Relaxed surfaces of Zr6Co2N (C2/m)

Miller indices refer to the conventional cell with roughly a = 11.0 Å, b = 3.3 Å, c = 8.9 Å, beta = 90.5°. A slab's termination, or an adsorbate's site, needn't be the most stable one. Unless it was free, the lattice is the bulk crystal's, which may come from another functional.

A (001) slab (2 Co, 1 N and 6 Zr atoms, net moment 0.9 μB), relaxed in r2SCAN:
9
Lattice="3.2859 0 0 -1.643 5.5135 0 0 0 22.8363" pbc="T T F"
Zr 1.643 3.722 7.786
Zr 1.643 0.645 9.219
Co 0 2.76 9.23
Zr 1.643 4.057 10.937
N 1.643 0 11.418
Zr 0 1.457 11.899
Co 1.643 2.754 13.606
Zr 0 4.868 13.617
Zr 0 1.791 15.05

A (001) slab with H added as an adsorbate (6 Co, 1 H, 3 N and 18 Zr atoms, net moment 2.2 μB), relaxed in r2SCAN with the first 15 atoms held:
28
Lattice="-4.9289 5.5135 0 -4.9289 -5.5135 0 0 0 22.8363" pbc="T T F"
Zr -6.572 -1.791 6.536
Zr -3.286 -1.791 6.536
Zr -4.929 3.722 6.536
Co -4.929 -2.754 7.98
Zr -8.215 0.645 7.969
Zr -4.929 0.645 7.969
Zr -1.643 0.645 7.969
Co -6.572 2.76 7.98
Co -3.286 2.76 7.98
Zr -6.572 -1.457 9.687
Zr -3.286 -1.457 9.687
Zr -4.929 4.057 9.687
N -8.215 0 10.168
N -4.929 0 10.168
N -1.643 0 10.168
Zr -4.929 -4.051 10.648
Zr -6.57 1.457 10.654
Zr -3.288 1.457 10.655
Co -4.929 2.779 12.341
Co -6.588 -2.759 12.35
Co -3.269 -2.759 12.35
Zr -8.22 -0.645 12.36
Zr -4.929 -0.642 12.402
Zr -1.638 -0.645 12.36
Zr -4.929 -3.714 13.789
Zr -6.543 1.769 13.818
Zr -3.315 1.769 13.818
H -4.929 0.372 14.243

A (001) slab with H added as an adsorbate (6 Co, 1 H, 3 N and 18 Zr atoms, net moment 1.9 μB), relaxed in r2SCAN with the first 15 atoms held:
28
Lattice="-4.9289 5.5135 0 -4.9289 -5.5135 0 0 0 22.8363" pbc="T T F"
Zr -6.572 -1.791 6.536
Zr -3.286 -1.791 6.536
Zr -4.929 3.722 6.536
Co -4.929 -2.754 7.98
Zr -8.215 0.645 7.969
Zr -4.929 0.645 7.969
Zr -1.643 0.645 7.969
Co -6.572 2.76 7.98
Co -3.286 2.76 7.98
Zr -6.572 -1.457 9.687
Zr -3.286 -1.457 9.687
Zr -4.929 4.057 9.687
N -8.215 0 10.168
N -4.929 0 10.168
N -1.643 0 10.168
Zr -4.921 -4.061 10.641
Zr -6.572 1.471 10.639
Zr -3.294 1.453 10.641
Co -6.572 -2.804 12.323
Co -3.3 -2.747 12.339
Co -4.915 2.766 12.339
Zr -8.166 -0.621 12.383
Zr -4.977 -0.621 12.383
Zr -1.643 -0.628 12.364
Zr -4.923 -3.713 13.783
H -6.572 -0.19 13.756
Zr -6.572 1.84 13.818
Zr -3.292 1.8 13.783
